Relaxed surfaces of Pa3Au4Zn2 (C2/m)

Miller indices refer to the conventional cell with roughly a = 10.4 Å, b = 4.7 Å, c = 8.8 Å, beta = 120.7°. A slab's termination, or an adsorbate's site, needn't be the most stable one. Unless it was free, the lattice is the bulk crystal's, which may come from another functional.

A (001) slab (16 Au, 12 Pa and 8 Zn atoms), relaxed in r2SCAN+rVV10:
36
Lattice="5.6583 0 0 1.8002 8.511 0 0 0 28.8051" pbc="T T F"
Au 1.089 0.497 7.919
Au 4.818 4.752 7.919
Pa 1.897 3.425 8.274
Pa 5.626 7.68 8.274
Zn 4.804 2.181 8.5
Zn 2.875 6.436 8.5
Au 2.945 1.335 10.223
Au 6.674 5.591 10.223
Pa 0.025 0.012 10.629
Pa 3.754 4.268 10.629
Au 0.822 2.938 11.113
Au 4.551 7.193 11.113
Zn 4.639 2.103 12.785
Zn 2.71 6.359 12.785
Pa 1.819 0.825 13.151
Pa 5.549 5.08 13.151
Au 2.761 3.817 13.551
Au 6.491 8.072 13.551
Au 0.681 2.874 15.254
Au 4.41 7.129 15.254
Pa 3.552 1.61 15.654
Pa 1.623 5.865 15.654
Zn 0.732 0.332 16.02
Zn 4.461 4.587 16.02
Au 2.62 3.753 17.692
Au 6.349 8.008 17.692
Pa 5.346 2.423 18.176
Pa 3.417 6.678 18.176
Au 2.426 1.1 18.582
Au 6.155 5.355 18.582
Zn 0.567 0.254 20.305
Zn 4.296 4.509 20.305
Pa 1.546 3.266 20.531
Pa 5.275 7.521 20.531
Au 4.282 1.938 20.886
Au 2.353 6.194 20.886

A (310) slab (40 Au, 30 Pa and 20 Zn atoms), relaxed in r2SCAN+rVV10:
90
Lattice="8.6993 0 0 3.4745 16.577 0 0 0 26.4586" pbc="T T F"
Au 8.063 2.926 7.932
Zn 4.152 5.595 7.911
Au 5.45 11.215 7.932
Zn 10.239 13.884 7.911
Au 2.919 0.192 8.046
Au 9.005 8.48 8.046
Pa 8.656 0.031 8.336
Pa 5.055 2.706 8.281
Pa 9.818 5.584 8.334
Pa 6.043 8.32 8.336
Pa 2.443 10.995 8.281
Pa 7.205 13.872 8.334
Zn 1.891 2.544 8.485
Zn 7.978 10.832 8.485
Au 3.026 7.893 8.586
Au 9.113 16.181 8.586
Au 6.667 5.293 8.71
Au 4.054 13.581 8.71
Au 3.152 4.175 10.226
Au 9.239 12.464 10.226
Au 6.781 1.476 10.397
Zn 7.984 6.913 10.368
Au 4.169 9.765 10.397
Zn 5.371 15.201 10.368
Pa 3.743 1.182 10.712
Pa 8.735 3.905 10.67
Pa 4.887 6.731 10.746
Pa 9.83 9.471 10.712
Pa 6.122 12.193 10.67
Pa 10.974 15.02 10.746
Au 0.71 0.844 11.116
Zn 5.594 3.699 11.149
Au 6.797 9.132 11.116
Zn 2.981 11.988 11.149
Au 1.768 6.467 11.22
Au 7.855 14.755 11.22
Au 6.908 5.37 12.736
Au 4.296 13.658 12.736
Au 1.859 2.689 12.874
Zn 3.067 8.115 12.863
Au 7.946 10.978 12.874
Zn 9.154 16.404 12.863
Pa 7.528 2.373 13.229
Pa 3.77 5.097 13.197
Pa 4.916 10.661 13.229
Pa 9.857 13.386 13.197
Pa 8.674 7.937 13.261
Pa 6.062 16.226 13.261
Au 4.499 2.056 13.584
Zn 9.377 4.919 13.596
Au 10.585 10.345 13.584
Zn 6.765 13.207 13.596
Au 5.536 7.664 13.722
Au 11.623 15.953 13.722
Au 1.977 6.567 15.239
Au 8.064 14.856 15.239
Zn 0.764 1.046 15.309
Au 5.647 3.902 15.343
Zn 6.851 9.335 15.309
Au 3.035 12.19 15.343
Pa 2.614 3.563 15.746
Pa 7.557 6.303 15.713
Pa 8.701 11.852 15.746
Pa 4.945 14.591 15.713
Pa 6.322 0.841 15.789
Pa 3.71 9.129 15.789
Au 8.275 3.269 16.061
Zn 4.461 6.121 16.091
Au 5.663 11.558 16.061
Zn 10.547 14.41 16.091
Au 3.205 0.57 16.232
Au 9.292 8.859 16.232
Au 5.778 7.741 17.748
Au 11.865 16.03 17.748
Au 9.418 5.141 17.872
Au 6.805 13.43 17.872
Zn 4.467 2.202 17.974
Zn 10.554 10.49 17.974
Pa 6.401 4.714 18.123
Pa 2.627 7.45 18.125
Pa 3.789 13.003 18.123
Pa 8.714 15.739 18.125
Pa 1.302 2.039 18.177
Pa 7.389 10.328 18.177
Au 3.439 4.554 18.413
Au 9.526 12.842 18.413
Au 6.994 1.82 18.526
Zn 8.293 7.439 18.547
Au 4.382 10.108 18.526
Zn 5.68 15.727 18.547

A (112) slab (40 Au, 30 Pa and 20 Zn atoms), relaxed in r2SCAN+rVV10:
90
Lattice="11.3166 0 0 5.5001 12.7601 0 0 0 26.444" pbc="T T F"
Zn 9.994 12.254 7.863
Zn 15.653 12.254 7.863
Au 6.303 7.893 7.953
Au 11.961 7.893 7.953
Au 2.496 3.757 8.06
Au 8.155 3.757 8.06
Pa 1.827 0.809 8.316
Pa 7.485 0.809 8.316
Pa 5.48 5.048 8.341
Pa 11.138 5.048 8.341
Pa 9.227 9.333 8.3
Pa 14.885 9.333 8.3
Zn 8.279 6.316 8.644
Zn 13.937 6.316 8.644
Au 6.269 10.642 8.586
Au 11.927 10.642 8.586
Au 4.664 2.016 8.671
Au 10.323 2.016 8.671
Zn 6.53 2.97 10.312
Zn 12.188 2.97 10.312
Au 4.494 7.245 10.341
Au 10.152 7.245 10.341
Au 8.412 11.43 10.283
Au 14.071 11.43 10.283
Pa 3.746 4.225 10.716
Pa 9.404 4.225 10.716
Pa 7.36 8.543 10.677
Pa 13.018 8.543 10.677
Pa 5.511 12.73 10.723
Pa 11.169 12.73 10.723
Au 2.739 1.325 11.147
Au 8.397 1.325 11.147
Au 6.616 5.514 11.128
Au 12.274 5.514 11.128
Zn 4.522 9.736 11.255
Zn 10.181 9.736 11.255
Zn 2.848 6.452 12.74
Zn 8.507 6.452 12.74
Au 4.848 2.105 12.809
Au 10.507 2.105 12.809
Au 6.45 10.693 12.832
Au 12.109 10.693 12.832
Pa 1.929 3.446 13.222
Pa 7.587 3.446 13.222
Pa 5.702 7.675 13.231
Pa 11.361 7.675 13.231
Pa 9.314 11.976 13.213
Pa 14.972 11.976 13.213
Au 4.668 4.786 13.635
Au 10.326 4.786 13.635
Au 8.566 8.959 13.612
Au 14.224 8.959 13.612
Zn 1.01 0.439 13.704
Zn 6.668 0.439 13.704
Zn 4.836 9.915 15.189
Zn 10.494 9.915 15.189
Au 2.901 1.378 15.316
Au 8.559 1.378 15.316
Au 6.778 5.566 15.297
Au 12.436 5.566 15.297
Pa 5.77 2.666 15.728
Pa 11.429 2.666 15.728
Pa 3.848 6.921 15.721
Pa 9.506 6.921 15.721
Pa 7.656 11.109 15.767
Pa 13.315 11.109 15.767
Zn 2.987 3.921 16.132
Zn 8.645 3.921 16.132
Au 10.522 12.407 16.103
Au 16.181 12.407 16.103
Au 6.604 8.221 16.161
Au 12.262 8.221 16.161
Zn 1.238 0.575 17.8
Zn 6.896 0.575 17.8
Au 4.852 4.875 17.773
Au 10.51 4.875 17.773
Au 8.748 9.01 17.858
Au 14.406 9.01 17.858
Pa 4.037 1.844 18.103
Pa 9.695 1.844 18.103
Pa 7.689 6.082 18.128
Pa 13.348 6.082 18.128
Pa 5.79 10.319 18.144
Pa 11.448 10.319 18.144
Au 1.362 3.134 18.384
Au 7.02 3.134 18.384
Au 8.714 11.758 18.491
Au 14.372 11.758 18.491
Zn 5.022 7.397 18.581
Zn 10.68 7.397 18.581

A (40-1) slab (40 Au, 30 Pa and 20 Zn atoms), relaxed in r2SCAN+rVV10:
90
Lattice="9.3446 0 0 -2.3362 15.4192 0 0 0 26.5014" pbc="T T F"
Zn 2.337 1.937 7.86
Zn 7.009 1.937 7.86
Au -0.002 7.002 7.922
Au 4.671 7.002 7.922
Au 2.336 12.196 8.098
Au 7.009 12.196 8.098
Pa -0.001 10.251 8.279
Pa 4.671 10.251 8.279
Pa 0 0.045 8.362
Pa 4.672 0.045 8.362
Pa 2.333 5.191 8.35
Pa 7.005 5.191 8.35
Au 0.001 3.042 8.572
Au 4.673 3.042 8.572
Zn 0.001 13.299 8.617
Zn 4.674 13.299 8.617
Au 2.336 8.287 8.742
Au 7.009 8.287 8.742
Au 2.336 0.033 10.235
Au 7.009 0.033 10.235
Zn 2.337 10.393 10.302
Zn 7.009 10.393 10.302
Au -0.001 5.212 10.438
Au 4.672 5.212 10.438
Pa 2.337 3.151 10.68
Pa 7.01 3.151 10.68
Pa 0.001 8.298 10.737
Pa 4.673 8.298 10.737
Pa 2.336 13.486 10.768
Pa 7.008 13.486 10.768
Au 0.001 11.386 11.079
Au 4.673 11.386 11.079
Au 0.001 1.186 11.279
Au 4.673 1.186 11.279
Zn 2.336 6.179 11.263
Zn 7.008 6.179 11.263
Au 2.336 8.355 12.732
Au 7.008 8.355 12.732
Zn 0 3.316 12.811
Zn 4.672 3.316 12.811
Au 0 13.562 12.908
Au 4.673 13.562 12.908
Pa 2.338 11.473 13.2
Pa 7.01 11.473 13.2
Pa 2.336 1.225 13.251
Pa 7.008 1.225 13.251
Pa -0.002 6.397 13.301
Pa 4.671 6.397 13.301
Au 2.336 4.308 13.594
Au 7.008 4.308 13.594
Zn 2.336 14.554 13.69
Zn 7.009 14.554 13.69
Au 0 9.514 13.769
Au 4.673 9.514 13.769
Au -0.001 1.264 15.223
Au 4.672 1.264 15.223
Zn 0 11.69 15.239
Zn 4.673 11.69 15.239
Au 2.335 6.484 15.422
Au 7.007 6.484 15.422
Pa 0 4.384 15.733
Pa 4.672 4.384 15.733
Pa 2.336 9.572 15.764
Pa 7.008 9.572 15.764
Pa -0.001 14.719 15.822
Pa 4.671 14.719 15.822
Au 2.337 12.657 16.064
Au 7.009 12.657 16.064
Zn -0.001 7.477 16.2
Zn 4.672 7.477 16.2
Au 2.336 2.418 16.267
Au 7.008 2.418 16.267
Au 0 9.583 17.759
Au 4.672 9.583 17.759
Zn 2.335 4.571 17.884
Zn 7.007 4.571 17.884
Au 2.335 14.828 17.93
Au 7.007 14.828 17.93
Pa 0 2.406 18.14
Pa 4.673 2.406 18.14
Pa 2.337 7.619 18.222
Pa 7.009 7.619 18.222
Pa 0.003 12.679 18.151
Pa 4.675 12.679 18.151
Au 0 5.674 18.403
Au 4.672 5.674 18.403
Zn 2.336 0.514 18.641
Zn 7.008 0.514 18.641
Au 2.338 10.867 18.579
Au 7.01 10.867 18.579

A (100) slab (24 Au, 18 Pa and 12 Zn atoms), relaxed in r2SCAN+rVV10:
54
Lattice="9.3446 0 0 -4.6723 8.6905 0 0 0 28.2161" pbc="T T F"
Au 0.006 5.335 8.009
Au 4.678 5.335 8.009
Pa 0.002 2.347 8.363
Pa 4.674 2.347 8.363
Zn 0.001 7.914 8.627
Zn 4.673 7.914 8.627
Au 2.338 0.426 9.094
Au 7.01 0.426 9.094
Pa -2.337 6.14 9.659
Pa 2.336 6.14 9.659
Au 2.337 3.087 10.165
Au 7.009 3.087 10.165
Zn 0.001 4.192 10.775
Zn 4.673 4.192 10.775
Pa 0.001 1.101 11.096
Pa 4.673 1.101 11.096
Au 0 6.678 11.55
Au 4.672 6.678 11.55
Au -2.335 8.075 12.203
Au 2.337 8.075 12.203
Pa -2.337 4.96 12.666
Pa 2.336 4.96 12.666
Zn 2.336 1.86 13.068
Zn 7.008 1.86 13.068
Au 0.001 3.045 13.528
Au 4.674 3.045 13.528
Pa 0 0 14.108
Pa 4.672 0 14.108
Au -0.001 5.645 14.688
Au 4.671 5.645 14.688
Zn -2.336 6.831 15.148
Zn 2.336 6.831 15.148
Pa 2.337 3.73 15.55
Pa 7.009 3.73 15.55
Au 2.335 0.616 16.013
Au 7.008 0.616 16.013
Au 0 2.013 16.666
Au 4.672 2.013 16.666
Pa -0.001 7.589 17.12
Pa 4.671 7.589 17.12
Zn -0.001 4.499 17.442
Zn 4.671 4.499 17.442
Au -2.337 5.603 18.051
Au 2.335 5.603 18.051
Pa 2.337 2.55 18.557
Pa 7.009 2.55 18.557
Au -2.338 8.264 19.122
Au 2.335 8.264 19.122
Zn -0.001 0.777 19.589
Zn 4.671 0.777 19.589
Pa -0.002 6.344 19.853
Pa 4.67 6.344 19.853
Au -0.006 3.356 20.207
Au 4.666 3.356 20.207
